Relaxed structures from a DFT study of an N vacancy near the interface of Si2N2O on Si(001)

They can include metastable forms and reference structures, such as a clean host or a free molecule. Learned potentials proposed many of the starting structures, and made any amorphous part.

A reaction's end (H9N49O25Si161, charge +2), relaxed in r2SCAN:
244
Lattice="11.5491 0 0 0 11.5491 0 -0.0578 0.2343 28.0609" pbc="T T T"
O 7.368 7.492 0.105
N 11.327 0.225 0.165
N 3.5 3.335 0.368
Si 9.484 3.898 0.719
Si 6.537 11.47 0.666
Si 1.38 0.329 0.902
Si 5.106 3.7 0.917
Si 5.899 7.646 0.865
Si 1.36 7.781 0.915
Si 9.702 0.092 0.987
Si 10.473 7.809 0.993
Si 2.075 4.022 1.156
Si 5.811 1.806 2.096
Si 9.617 5.867 2.071
Si 5.963 9.649 2.108
Si 1.894 9.813 2.052
Si 5.584 5.717 2.173
Si 9.52 2.057 2.252
Si 9.756 9.674 2.257
Si 1.665 2.085 2.419
Si 1.919 5.988 2.365
Si 7.64 5.82 3.439
Si 3.897 9.765 3.382
Si 3.806 1.92 3.483
Si 7.616 1.99 3.588
Si 11.466 5.781 3.594
Si 7.786 9.626 3.577
Si 0.087 9.755 3.625
Si 11.351 2.049 3.746
Si 3.827 5.935 3.683
Si 7.693 0.04 4.916
Si 3.825 0.054 4.888
Si 3.829 3.888 4.865
Si 7.662 3.943 4.89
Si 7.678 7.708 4.91
Si 11.526 7.77 4.917
Si 3.862 7.902 4.911
Si 11.503 0.085 5.019
Si 11.467 3.956 5.049
Si 5.738 3.948 6.248
Si 1.92 0.084 6.296
Si 5.752 0.073 6.26
Si 9.569 0.06 6.342
Si 1.922 3.906 6.267
Si 9.53 3.947 6.336
Si 1.919 7.794 6.266
Si 5.763 7.813 6.295
Si 9.596 7.759 6.296
Si 5.756 2.024 7.613
Si 1.932 5.84 7.607
Si 5.727 5.857 7.633
Si 1.891 9.708 7.65
Si 1.914 2.01 7.652
Si 9.568 2.011 7.673
Si 9.576 5.853 7.69
Si 5.755 9.733 7.661
Si 9.567 9.684 7.684
Si 3.839 2.041 8.993
Si 7.645 2.024 9.028
Si 11.52 2.019 8.998
Si 0.004 5.819 8.977
Si 3.815 5.837 9.009
Si 7.638 5.858 9.028
Si 3.82 9.726 9.014
Si 11.523 9.702 9.016
Si 7.647 9.73 9.053
Si -0.004 7.738 10.323
Si 3.817 7.771 10.331
Si 3.829 0.139 10.356
Si 7.648 0.123 10.409
Si 11.52 0.105 10.357
Si -0.015 3.923 10.395
Si 3.807 3.927 10.412
Si 7.644 3.934 10.417
Si 7.633 7.783 10.37
Si 9.61 7.749 11.643
Si 9.605 0.11 11.724
Si 1.905 0.183 11.708
Si 5.705 7.742 11.716
Si 1.911 7.776 11.694
Si 5.712 0.131 11.771
Si 1.886 3.937 11.81
Si 5.712 3.919 11.799
Si 9.601 3.937 11.756
Si 1.902 9.766 12.946
Si 5.679 9.686 13.004
Si 9.621 9.667 12.969
Si 9.616 2.01 13.135
Si 5.72 5.847 13.143
Si 1.912 5.903 13.132
Si 9.566 5.894 13.079
Si 1.879 2.021 13.233
Si 5.724 2.026 13.23
Si 7.655 9.543 14.217
Si 0.019 9.851 14.292
Si 11.493 6.037 14.415
Si 3.745 9.699 14.357
Si 7.72 1.955 14.52
Si 7.66 5.788 14.479
Si 11.48 2.113 14.611
Si 3.82 5.841 14.556
Si 3.786 2.037 14.667
Si 7.657 11.382 15.583
Si 7.576 7.752 15.749
Si 11.514 8.053 15.722
Si -0.03 4.201 15.833
Si 3.734 7.848 15.805
Si 7.796 3.893 15.9
Si 3.891 11.483 15.873
Si 11.36 11.588 15.877
Si 3.808 4.001 16.094
Si 9.53 8.243 16.915
Si 5.883 10.697 16.933
Si 1.835 11.653 17.021
Si 5.641 8.181 17.106
Si 5.89 3.672 17.243
Si 1.795 7.792 17.194
Si 9.338 11.147 17.183
Si 9.707 4.407 17.307
Si 1.783 4.553 17.297
O 9.277 1.032 18.01
N 1.663 6.187 18.043
N 9.094 9.612 18.059
N 6.087 2.202 18.283
H 10.065 3.366 18.293
Si 9.728 6.559 18.433
O 1.442 3.498 18.524
O 5.269 7.283 18.494
N 1.926 0.741 18.579
N 6.302 4.702 18.638
Si 6.173 0.512 18.751
N 8.247 7.164 19.09
Si 8.858 1.477 19.504
Si 1.714 2.249 19.499
Si 6.655 3.275 19.521
Si 5.512 5.971 19.461
Si 8.309 8.858 19.48
Si 1.676 9.379 19.468
N 4.867 11.212 19.617
Si 3.33 0.347 19.685
Si 1.036 6.365 19.656
N 10.992 6.938 19.653
H 3.092 7.615 19.654
N 7.512 0.486 19.89
H 7.908 6.687 19.921
O 6.828 9.387 19.938
O 0.121 9.488 19.889
N 3.372 2.055 19.974
N 8.251 3.031 19.989
N 4.104 5.152 20.046
N 2.28 7.819 20.255
O 10.147 1.176 20.438
N 2.466 10.582 20.464
Si 4.132 3.404 20.699
Si 10.846 8.323 20.697
Si 5.542 10.012 20.769
O 5.722 3.126 20.858
N 1.332 5.277 20.862
O 6.304 6.457 20.854
N 9.258 8.786 20.931
N 0.817 2.47 20.994
Si 3 5.448 21.309
N 4.762 8.567 21.446
Si 7.512 0.334 21.609
Si 10.836 2.057 21.621
Si 8.438 3.269 21.714
O 10.052 3.492 21.804
Si 1.354 3.855 21.872
N 3.071 3.854 21.913
Si 3.156 8.117 21.903
N 6.051 11.123 21.999
Si 5.957 7.425 22.142
O 0.042 8.149 22.132
H 7.694 4.438 22.157
Si 2.388 10.771 22.166
N 8.743 10.975 22.326
N 8.051 1.764 22.503
Si 8.72 9.294 22.481
O 3.616 11.725 22.51
N 3.051 6.572 22.571
N 7.204 8.47 22.752
O 1.076 11.434 22.779
N 2.575 9.287 22.946
Si 5.088 0.321 23.178
N 10.758 1.406 23.229
Si 9.145 0.701 23.429
N 5.146 2.028 23.357
H 6.047 2.483 23.448
N 0.815 4.231 23.484
N 5.393 6.372 23.484
Si 11.135 8.046 23.717
H 6.846 8.79 23.654
Si 0.825 1.06 23.889
O 7.954 6.053 23.867
N 10.548 6.481 23.922
N 9.788 9.12 23.885
N 2.215 2.098 23.963
Si 3.793 5.953 24.052
Si 3.886 2.594 24.326
N 3.498 4.296 24.465
Si 11.328 5.094 24.456
Si 6.542 5.935 24.632
Si 2.193 9.372 24.627
Si 1.897 3.644 24.711
Si 9.221 5.932 24.822
N 0.915 8.196 24.809
N 5.305 11.346 24.777
H 1.778 10.71 24.914
N 8.516 11.53 24.899
N 9.88 4.342 25.019
H 5.166 10.39 25.076
O 6.555 4.424 25.207
Si 9.232 10.009 25.271
O 0.575 0.69 25.447
N 3.229 6.77 25.45
O 3.464 9.29 25.691
O 6.446 7.069 25.799
N 0.674 5.538 25.899
Si 1.526 6.983 25.893
N 4.131 2.067 25.986
Si 5.401 0.938 26.065
N 6.853 1.914 26.122
O 8.094 9.152 26.064
O 8.935 6.664 26.244
N 9.791 1.716 26.298
O 10.432 10.471 26.271
Si 8.255 0.953 26.368
N 1.624 3.222 26.36
Si 9.757 3.411 26.446
Si 10.982 0.464 26.544
Si 6.868 3.583 26.592
Si 7.716 7.682 26.612
Si 3.557 7.967 26.66
Si 2.946 2.425 27.171
Si 0.789 4.411 27.282
N 8.36 3.849 27.358
N 1.989 7.715 27.389
O 5.459 11.601 27.435
O 5.772 4.21 27.559
H 10.015 8.198 27.641
N 10.778 3.963 27.697
O 4.732 8.073 27.723
O 2.416 1 27.801
N 8.143 0.272 28.001

A reaction's end (H9N49O25Si161, charge +2), relaxed in r2SCAN:
244
Lattice="11.5491 0 0 0 11.5491 0 -0.0578 0.2343 28.0609" pbc="T T T"
O 7.365 7.478 0.1
N 11.324 0.236 0.171
N 3.499 3.349 0.367
Si 9.489 3.908 0.714
Si 6.536 11.485 0.673
Si 1.381 0.342 0.895
Si 5.105 3.706 0.923
Si 5.9 7.631 0.864
Si 1.37 7.777 0.909
Si 9.7 0.098 0.99
Si 10.48 7.806 0.99
Si 2.072 4.031 1.153
Si 1.899 9.815 2.044
Si 5.811 1.812 2.106
Si 9.623 5.867 2.077
Si 5.963 9.643 2.099
Si 5.591 5.712 2.188
Si 9.522 2.063 2.253
Si 9.757 9.67 2.253
Si 1.669 2.09 2.42
Si 1.923 5.99 2.37
Si 7.647 5.809 3.448
Si 3.9 9.755 3.381
Si 3.806 1.914 3.488
Si 7.622 1.985 3.594
Si 11.472 5.774 3.599
Si 7.786 9.612 3.572
Si 0.091 9.745 3.62
Si 11.354 2.042 3.748
Si 3.83 5.925 3.692
Si 3.829 0.042 4.89
Si 3.831 3.878 4.874
Si 7.668 3.933 4.901
Si 7.681 7.697 4.916
Si 11.529 7.761 4.921
Si 3.866 7.891 4.919
Si 7.696 11.575 4.913
Si 11.507 0.072 5.016
Si 11.47 3.948 5.056
Si 1.923 0.064 6.296
Si 5.758 0.053 6.262
Si 1.924 3.889 6.276
Si 5.742 3.929 6.256
Si 9.535 3.931 6.348
Si 9.6 7.739 6.304
Si 1.922 7.775 6.273
Si 5.768 7.791 6.304
Si 9.573 11.587 6.341
Si 5.76 2.003 7.618
Si 1.934 5.82 7.619
Si 5.732 5.831 7.648
Si 1.916 1.988 7.653
Si 9.574 1.986 7.674
Si 9.578 5.835 7.707
Si 1.894 9.689 7.654
Si 5.758 9.712 7.667
Si 9.57 9.665 7.69
Si 3.842 2.008 8.995
Si 7.653 1.991 9.032
Si 11.524 1.985 8.999
Si 0.007 5.789 8.993
Si 3.818 5.806 9.022
Si 3.824 9.702 9.019
Si 11.526 9.677 9.02
Si 7.64 5.824 9.052
Si 7.652 9.703 9.059
Si 0 7.714 10.33
Si 3.821 7.746 10.337
Si 3.829 0.111 10.366
Si 7.647 0.093 10.417
Si -0.009 3.882 10.404
Si 3.811 3.887 10.418
Si 7.658 3.888 10.437
Si 7.626 7.758 10.385
Si 11.524 11.625 10.364
Si 9.61 7.715 11.647
Si 1.906 0.146 11.721
Si 1.917 7.746 11.7
Si 5.697 7.728 11.741
Si 9.606 11.626 11.725
Si 5.711 0.105 11.782
Si 1.891 3.869 11.819
Si 5.716 3.854 11.803
Si 9.623 3.865 11.786
Si 9.604 9.637 12.963
Si 1.902 9.73 12.961
Si 5.656 9.68 13.039
Si 5.743 5.795 13.116
Si 9.563 5.848 13.067
Si 1.927 5.851 13.109
Si 9.648 1.935 13.186
Si 1.885 1.964 13.27
Si 5.711 1.977 13.266
Si 7.647 9.54 14.226
Si 0.001 9.805 14.28
Si 11.512 5.93 14.393
Si 3.716 9.715 14.411
Si 7.725 1.921 14.532
Si 3.844 5.747 14.509
Si 7.668 5.752 14.472
Si 3.778 1.951 14.725
Si 11.513 1.97 14.693
Si 7.65 11.366 15.617
Si 7.561 7.726 15.72
Si 3.78 7.777 15.722
Si 11.435 7.984 15.66
Si -0.034 4.107 15.829
Si 7.818 3.869 15.9
Si 11.442 11.421 15.985
Si 3.792 11.451 16.035
Si 3.813 3.948 16.09
Si 1.788 7.478 16.887
Si 9.492 8.188 16.919
Si 5.854 10.677 16.943
Si 5.646 8.166 17.084
Si 5.907 3.658 17.226
Si 9.355 11.105 17.187
Si 9.724 4.391 17.323
Si 1.777 4.49 17.274
Si 1.8 11.08 17.413
O 9.328 0.983 18.04
N 1.645 6.126 17.973
N 9.082 9.568 18.046
N 6.106 2.187 18.26
H 10.07 3.327 18.288
O 5.323 7.264 18.444
O 1.409 3.484 18.509
Si 9.755 6.554 18.468
N 6.329 4.688 18.616
Si 6.173 0.506 18.756
N 1.546 0.699 18.841
N 8.264 7.139 19.127
H 0.785 0.228 19.347
Si 5.524 5.968 19.42
Si 8.876 1.468 19.513
Si 1.653 2.31 19.548
Si 6.665 3.261 19.5
Si 8.307 8.843 19.486
Si 1.705 9.494 19.541
Si 1.121 6.533 19.628
N 11.04 7.048 19.6
N 4.861 11.257 19.663
Si 3.333 0.366 19.847
N 7.518 0.489 19.894
N 3.337 2.077 19.874
O 6.829 9.401 19.923
O 0.106 9.64 19.859
N 8.257 3.025 19.985
N 4.112 5.13 19.954
H 7.932 6.667 19.964
N 2.154 7.931 20.196
O 10.17 1.211 20.464
Si 4.127 3.431 20.624
N 2.495 10.618 20.6
Si 10.882 8.42 20.669
O 5.701 3.094 20.816
N 1.352 5.34 20.777
O 6.267 6.458 20.834
Si 5.549 10.014 20.779
N 9.273 8.827 20.919
N 0.794 2.546 21.032
Si 3.021 5.481 21.213
N 4.75 8.596 21.411
Si 7.511 0.348 21.613
Si 10.82 2.116 21.661
Si 8.41 3.285 21.71
O 10.018 3.539 21.829
N 3.067 3.881 21.842
Si 1.348 3.963 21.841
Si 3.099 8.151 21.752
N 6.05 11.138 22.009
H 7.634 4.444 22.125
Si 5.924 7.45 22.109
O 0.019 8.246 22.138
Si 2.408 10.78 22.286
N 8.745 10.997 22.334
N 8.045 1.782 22.506
N 3.077 6.605 22.467
Si 8.717 9.311 22.471
O 3.62 0.223 22.588
N 7.193 8.487 22.712
O 1.07 11.451 22.83
N 2.615 9.261 22.958
Si 5.117 0.346 23.206
N 10.752 1.445 23.256
Si 9.139 0.723 23.439
N 5.164 2.055 23.368
H 6.054 2.528 23.46
N 0.826 4.307 23.462
N 5.385 6.405 23.463
H 6.834 8.8 23.618
Si 11.121 8.092 23.713
O 7.941 6.067 23.848
Si 0.822 1.097 23.914
N 10.54 6.518 23.906
N 9.756 9.14 23.897
N 2.206 2.142 23.958
Si 3.776 6 23.979
Si 3.885 2.628 24.311
N 3.501 4.336 24.418
Si 11.323 5.136 24.447
Si 6.527 5.966 24.614
Si 2.226 9.359 24.628
Si 1.902 3.694 24.685
Si 9.211 5.96 24.8
N 0.895 8.238 24.818
N 5.335 11.37 24.8
H 1.848 10.719 24.889
N 8.504 11.558 24.907
N 9.879 4.372 25.006
H 5.19 10.415 25.1
O 6.545 4.46 25.212
Si 9.213 10.033 25.278
N 3.201 6.807 25.39
O 0.588 0.707 25.468
O 3.478 9.304 25.724
O 6.437 7.106 25.776
N 0.654 5.571 25.897
Si 1.508 7.011 25.878
N 4.128 2.1 25.975
Si 5.402 0.976 26.074
N 6.854 1.948 26.132
O 8.081 9.184 26.09
O 8.924 6.691 26.222
N 9.792 1.741 26.301
N 1.635 3.271 26.34
O 10.419 10.495 26.272
Si 8.253 0.982 26.374
Si 9.759 3.44 26.434
Si 10.979 0.483 26.548
Si 6.869 3.618 26.593
Si 7.705 7.702 26.603
Si 3.561 7.954 26.648
Si 2.941 2.454 27.156
Si 0.789 4.442 27.272
N 8.365 3.88 27.352
N 1.997 7.7 27.385
O 5.446 11.647 27.451
O 5.776 4.233 27.572
H 10.021 8.184 27.638
N 10.782 3.98 27.69
O 4.727 8.023 27.725
O 2.402 1.032 27.788
N 8.14 0.292 28.006

A reaction's end (H9N49O25Si161, charge +2), relaxed in r2SCAN:
244
Lattice="11.5491 0 0 0 11.5491 0 -0.0578 0.2343 28.0609" pbc="T T T"
O 7.364 7.463 0.11
N 11.326 0.234 0.164
N 3.499 3.338 0.36
Si 9.482 3.9 0.715
Si 6.535 11.474 0.661
Si 1.38 0.334 0.898
Si 5.104 3.702 0.911
Si 5.898 7.634 0.869
Si 1.367 7.779 0.916
Si 9.701 0.098 0.987
Si 10.479 7.81 0.992
Si 2.075 4.025 1.149
Si 1.897 9.816 2.049
Si 5.811 1.809 2.093
Si 9.62 5.869 2.072
Si 5.966 9.648 2.101
Si 5.585 5.711 2.18
Si 9.522 2.062 2.253
Si 9.759 9.677 2.254
Si 1.668 2.089 2.417
Si 1.922 5.988 2.367
Si 7.644 5.821 3.441
Si 3.901 9.768 3.379
Si 3.808 1.925 3.482
Si 7.617 1.994 3.586
Si 11.47 5.783 3.596
Si 7.789 9.629 3.572
Si 0.091 9.759 3.623
Si 11.355 2.053 3.745
Si 3.829 5.935 3.688
Si 7.698 0.043 4.913
Si 3.832 0.058 4.887
Si 3.834 3.889 4.869
Si 7.668 3.946 4.891
Si 7.683 7.712 4.909
Si 11.532 7.774 4.916
Si 3.868 7.906 4.91
Si 11.51 0.089 5.018
Si 11.474 3.959 5.052
Si 1.928 0.089 6.297
Si 5.759 0.078 6.26
Si 9.576 0.064 6.341
Si 1.929 3.909 6.271
Si 5.745 3.952 6.25
Si 9.536 3.951 6.338
Si 1.926 7.799 6.267
Si 5.77 7.818 6.294
Si 9.603 7.764 6.296
Si 5.766 2.028 7.615
Si 1.942 5.844 7.61
Si 5.736 5.862 7.634
Si 1.925 2.015 7.656
Si 9.577 2.015 7.675
Si 9.585 5.858 7.69
Si 1.901 9.713 7.652
Si 5.764 9.738 7.662
Si 9.576 9.69 7.685
Si -0.019 2.025 8.999
Si 3.852 2.048 8.998
Si 7.656 2.03 9.032
Si 0.012 5.825 8.979
Si 3.826 5.842 9.012
Si 7.647 5.864 9.029
Si -0.017 9.708 9.016
Si 3.831 9.732 9.016
Si 7.657 9.736 9.055
Si 0.008 7.744 10.324
Si 3.83 7.777 10.334
Si -0.017 0.112 10.357
Si 3.844 0.145 10.36
Si 7.661 0.129 10.413
Si -0.003 3.929 10.398
Si 3.826 3.935 10.419
Si 7.657 3.942 10.42
Si 7.645 7.789 10.372
Si 9.622 7.755 11.646
Si 9.62 0.118 11.726
Si 1.918 0.191 11.708
Si 5.718 7.747 11.722
Si 1.923 7.781 11.696
Si 5.726 0.138 11.778
Si 1.9 3.946 11.811
Si 5.732 3.93 11.811
Si 9.613 3.948 11.761
Si 1.917 9.774 12.943
Si 5.695 9.691 13.01
Si 9.639 9.675 12.969
Si 9.627 2.019 13.137
Si 1.93 5.909 13.136
Si 9.586 5.904 13.088
Si 1.894 2.031 13.233
Si 5.74 2.032 13.24
Si 5.743 5.859 13.159
Si 7.676 9.549 14.217
Si 0.037 9.853 14.293
Si 11.515 6.049 14.423
Si 3.755 9.704 14.359
Si 7.737 1.959 14.532
Si 7.688 5.805 14.499
Si 11.494 2.138 14.607
Si 3.836 5.848 14.563
Si 3.796 2.055 14.674
Si 7.661 11.378 15.595
Si 0.032 8.062 15.735
Si -0.015 4.216 15.845
Si 7.623 7.779 15.77
Si 3.763 7.857 15.809
Si 7.805 3.898 15.91
Si 3.901 11.493 15.869
Si 11.374 11.607 15.857
Si 3.809 4.016 16.108
Si 9.603 8.236 16.931
Si 5.883 10.694 16.939
Si 1.843 0.141 17.004
Si 5.671 8.176 17.104
Si 5.894 3.672 17.245
Si 1.852 7.789 17.235
Si 9.363 11.165 17.176
Si 9.717 4.398 17.315
Si 1.785 4.578 17.328
O 9.289 1.04 18.014
N 1.666 6.204 18.069
N 9.257 9.627 18.138
N 6.086 2.196 18.28
H 10.08 3.359 18.299
Si 9.745 6.54 18.448
O 1.448 3.483 18.518
O 5.312 7.262 18.464
N 1.901 0.722 18.582
N 6.312 4.696 18.64
Si 6.159 0.507 18.754
N 8.256 7.168 19.073
H 10.936 9.772 19.115
Si 8.851 1.473 19.508
Si 1.708 2.24 19.501
Si 6.653 3.267 19.521
Si 5.493 5.961 19.451
Si 8.31 8.844 19.5
Si 1.77 9.262 19.476
N 4.849 11.193 19.61
Si 3.308 0.321 19.686
Si 1.099 6.436 19.718
N 10.992 6.915 19.684
O 0.042 9.507 19.822
N 7.506 0.478 19.886
H 7.862 6.68 19.874
O 6.832 9.387 19.922
N 3.365 2.027 19.97
N 8.25 3.025 19.99
N 4.105 5.11 20.027
O 10.14 1.156 20.441
N 2.069 7.828 20.37
N 2.436 10.545 20.456
Si 4.131 3.378 20.694
N 1.335 5.247 20.846
O 6.288 6.454 20.841
Si 10.812 8.223 20.769
Si 5.521 9.987 20.761
O 5.722 3.096 20.855
N 0.81 2.454 20.995
N 9.246 8.758 20.959
Si 3.002 5.427 21.286
N 4.726 8.554 21.416
Si 7.499 0.321 21.606
Si 10.832 2.044 21.623
Si 8.43 3.258 21.716
O 10.045 3.477 21.807
Si 3.082 8.085 21.825
Si 1.354 3.849 21.864
N 3.072 3.832 21.907
N 6.037 11.109 21.987
Si 5.914 7.422 22.126
H 7.687 4.427 22.16
O 0.012 8.228 22.183
Si 2.382 10.735 22.171
N 8.73 10.96 22.328
N 8.042 1.751 22.5
N 3.051 6.551 22.545
Si 8.69 9.284 22.509
O 3.604 11.71 22.487
N 7.163 8.476 22.74
O 1.068 11.414 22.769
N 2.589 9.256 22.944
Si 5.072 0.309 23.166
N 10.75 1.386 23.228
N 5.134 2.016 23.346
Si 9.134 0.691 23.43
H 6.035 2.472 23.428
N 0.805 4.223 23.48
N 5.382 6.366 23.474
H 6.771 8.833 23.614
Si 11.115 8.072 23.769
Si 0.821 1.038 23.884
O 7.951 6.064 23.856
N 10.55 6.492 23.918
N 9.745 9.114 23.922
N 2.206 2.083 23.959
Si 3.779 5.949 24.029
Si 3.879 2.59 24.314
N 3.487 4.29 24.457
Si 11.328 5.099 24.452
Si 6.536 5.942 24.618
Si 2.218 9.365 24.618
Si 1.888 3.631 24.7
Si 9.216 5.939 24.814
N 0.906 8.222 24.837
N 5.292 11.343 24.769
H 1.839 10.719 24.888
N 8.497 11.535 24.904
N 9.876 4.351 25.013
H 5.148 10.389 25.076
O 6.559 4.432 25.2
Si 9.197 10.016 25.299
O 0.567 0.663 25.441
N 3.217 6.771 25.432
O 3.476 9.283 25.7
O 6.437 7.071 25.791
N 0.663 5.546 25.898
Si 1.522 6.987 25.896
N 4.125 2.067 25.977
Si 5.396 0.94 26.055
N 6.846 1.922 26.117
O 8.061 9.166 26.098
O 8.93 6.68 26.231
N 9.789 1.722 26.289
O 10.404 10.476 26.29
Si 8.249 0.966 26.368
N 1.616 3.221 26.353
Si 9.754 3.418 26.439
Si 10.975 0.465 26.543
Si 6.864 3.591 26.585
Si 7.701 7.681 26.613
Si 3.563 7.952 26.656
Si 2.942 2.428 27.162
Si 0.785 4.415 27.275
N 8.357 3.853 27.353
N 1.999 7.701 27.395
O 5.459 11.607 27.428
O 5.769 4.219 27.554
H 10.02 8.193 27.641
N 10.775 3.967 27.692
O 4.734 8.051 27.724
O 2.414 1.004 27.796
N 8.141 0.285 28.001

A reaction's end (H9N49O25Si161, charge +2), relaxed in r2SCAN:
244
Lattice="11.5491 0 0 0 11.5491 0 -0.0578 0.2343 28.0609" pbc="T T T"
O 7.358 7.475 0.106
N 11.322 0.232 0.178
N 3.498 3.338 0.371
Si 9.486 3.91 0.721
Si 6.536 11.482 0.679
Si 1.378 0.336 0.902
Si 5.101 3.704 0.922
Si 5.893 7.635 0.866
Si 1.365 7.778 0.91
Si 9.697 0.098 0.994
Si 10.477 7.809 0.989
Si 2.073 4.027 1.154
Si 1.898 9.813 2.044
Si 5.813 1.812 2.104
Si 9.621 5.872 2.075
Si 5.963 9.644 2.102
Si 5.585 5.713 2.183
Si 9.522 2.064 2.253
Si 9.755 9.672 2.253
Si 1.668 2.088 2.42
Si 1.922 5.989 2.367
Si 7.643 5.816 3.441
Si 3.899 9.76 3.378
Si 3.808 1.918 3.484
Si 7.621 1.989 3.591
Si 11.471 5.777 3.594
Si 7.786 9.617 3.57
Si 0.091 9.749 3.617
Si 11.354 2.044 3.745
Si 3.827 5.93 3.688
Si 3.83 0.047 4.884
Si 3.833 3.882 4.866
Si 7.669 3.94 4.891
Si 7.681 7.702 4.908
Si 11.532 7.765 4.912
Si 3.866 7.898 4.91
Si 7.698 11.581 4.908
Si 11.509 0.076 5.011
Si 11.473 3.951 5.047
Si 5.744 3.94 6.245
Si 1.925 0.072 6.289
Si 5.76 0.062 6.255
Si 1.927 3.896 6.265
Si 9.537 3.938 6.334
Si 9.603 7.748 6.29
Si 1.923 7.785 6.263
Si 5.768 7.803 6.291
Si 9.575 11.594 6.333
Si 1.921 1.997 7.643
Si 5.765 2.013 7.605
Si 1.938 5.829 7.603
Si 5.734 5.846 7.63
Si 1.898 9.696 7.645
Si 9.577 1.996 7.66
Si 9.584 5.843 7.685
Si 5.763 9.721 7.657
Si 9.575 9.671 7.678
Si 3.847 2.022 8.981
Si 7.659 2.005 9.017
Si 11.527 1.999 8.985
Si 0.01 5.802 8.971
Si 3.822 5.82 9.003
Si 7.647 5.843 9.023
Si -0.02 9.686 9.009
Si 3.828 9.711 9.007
Si 7.657 9.712 9.047
Si 3.838 0.123 10.348
Si 11.526 0.089 10.346
Si 0.004 7.72 10.315
Si 3.829 7.755 10.323
Si 7.655 0.105 10.398
Si -0.007 3.901 10.382
Si 3.818 3.906 10.399
Si 7.661 3.916 10.404
Si 7.644 7.765 10.368
Si 9.623 7.732 11.642
Si 1.911 0.165 11.695
Si 5.714 7.722 11.713
Si 1.92 7.753 11.681
Si 9.611 11.643 11.711
Si 5.721 0.112 11.761
Si 1.894 3.9 11.792
Si 5.728 3.88 11.777
Si 9.617 3.908 11.752
Si 1.91 9.744 12.926
Si 5.69 9.671 12.997
Si 9.628 9.656 12.96
Si 9.62 1.981 13.132
Si 5.755 5.806 13.113
Si 1.934 5.868 13.103
Si 9.572 5.869 13.07
Si 1.886 1.993 13.229
Si 5.736 2.001 13.224
Si 7.665 9.537 14.211
Si 3.745 9.684 14.339
Si 0.033 9.848 14.275
Si -0.025 5.975 14.399
Si 7.728 1.939 14.521
Si 3.849 5.748 14.507
Si 7.675 5.76 14.476
Si 11.485 2.069 14.608
Si 3.798 1.995 14.657
Si 7.659 11.369 15.589
Si 7.573 7.736 15.724
Si 3.794 7.781 15.715
Si 11.448 8.037 15.676
Si -0.033 4.148 15.834
Si 7.809 3.875 15.908
Si 3.882 11.454 15.879
Si 11.365 11.556 15.896
Si 3.812 3.947 16.093
Si 1.793 7.41 16.856
Si 9.499 8.21 16.93
Si 5.877 10.681 16.932
Si 5.652 8.159 17.095
Si 1.839 11.648 17.062
Si 5.899 3.653 17.245
Si 9.335 11.128 17.195
Si 9.716 4.4 17.324
Si 1.775 4.458 17.307
O 9.292 1.008 18.025
N 1.648 6.114 17.996
N 9.081 9.589 18.053
H 1.977 9.572 18.225
N 6.089 2.186 18.28
H 10.076 3.34 18.287
O 5.307 7.254 18.447
O 1.414 3.433 18.526
Si 9.754 6.558 18.466
N 1.93 0.725 18.615
N 6.31 4.688 18.63
Si 6.172 0.498 18.757
N 8.256 7.15 19.1
Si 5.504 5.964 19.444
Si 8.864 1.467 19.516
Si 1.708 2.226 19.539
Si 6.654 3.263 19.521
Si 8.296 8.845 19.495
N 11.027 7.019 19.619
N 4.86 11.207 19.615
Si 3.338 0.36 19.727
Si 1.11 6.512 19.671
Si 1.66 9.463 19.716
N 7.512 0.479 19.892
H 7.902 6.671 19.924
O 6.814 9.389 19.924
O 0.066 9.61 19.911
N 3.372 2.057 20.001
N 8.252 3.024 19.985
N 4.108 5.127 20.008
N 2.126 7.899 20.287
O 10.149 1.184 20.458
N 2.48 10.67 20.593
Si 4.133 3.415 20.703
Si 10.846 8.382 20.7
N 1.343 5.302 20.795
O 6.277 6.469 20.838
Si 5.527 10.006 20.775
O 5.723 3.118 20.858
N 9.239 8.792 20.939
N 0.81 2.489 21.016
Si 3.004 5.47 21.258
N 4.734 8.584 21.429
Si 7.502 0.338 21.614
Si 10.832 2.074 21.642
Si 8.428 3.275 21.712
O 10.04 3.507 21.81
Si 1.345 3.911 21.845
Si 3.089 8.125 21.806
N 3.062 3.883 21.899
N 6.032 11.139 21.998
H 7.677 4.445 22.141
Si 5.916 7.444 22.123
O -0.01 8.211 22.159
Si 2.412 10.8 22.286
N 8.729 10.981 22.341
N 8.043 1.772 22.503
N 3.052 6.587 22.519
Si 8.697 9.298 22.492
O 3.618 0.202 22.668
N 7.172 8.487 22.737
O 1.066 11.444 22.841
N 2.587 9.269 22.959
Si 5.126 0.337 23.223
N 10.745 1.427 23.251
Si 9.135 0.713 23.438
N 5.162 2.049 23.382
H 6.048 2.53 23.476
N 0.811 4.275 23.466
N 5.379 6.387 23.469
H 6.797 8.819 23.628
Si 11.108 8.076 23.736
Si 0.814 1.09 23.918
O 7.94 6.067 23.858
N 10.533 6.502 23.924
N 9.745 9.128 23.912
N 2.199 2.132 23.971
Si 3.774 5.978 24.01
Si 3.875 2.612 24.323
Si 11.315 5.115 24.448
N 3.495 4.32 24.454
Si 6.525 5.959 24.62
Si 2.204 9.361 24.632
Si 1.891 3.683 24.7
Si 9.205 5.947 24.816
N 0.891 8.219 24.827
N 5.377 11.359 24.814
H 1.805 10.706 24.918
N 8.506 11.555 24.913
N 9.87 4.358 25.017
H 5.213 10.407 25.114
O 6.55 4.454 25.217
Si 9.207 10.029 25.29
N 3.207 6.793 25.416
O 0.577 0.706 25.474
O 3.468 9.3 25.715
O 6.43 7.1 25.782
N 0.664 5.548 25.893
Si 1.511 6.995 25.885
N 4.123 2.078 25.984
Si 5.406 0.966 26.084
N 6.853 1.945 26.144
O 8.073 9.181 26.1
O 8.916 6.683 26.236
N 9.788 1.735 26.316
O 10.414 10.489 26.284
Si 8.25 0.977 26.379
N 1.626 3.247 26.354
Si 9.754 3.432 26.447
Si 10.974 0.477 26.556
Si 6.867 3.615 26.6
Si 7.698 7.698 26.609
Si 3.555 7.96 26.653
Si 2.938 2.437 27.164
Si 0.787 4.428 27.277
N 8.361 3.877 27.364
N 1.99 7.7 27.39
O 5.444 11.64 27.463
O 5.77 4.235 27.571
H 10.018 8.187 27.637
N 10.778 3.98 27.698
O 4.721 8.042 27.729
O 2.404 1.014 27.798
N 8.138 0.286 28.011
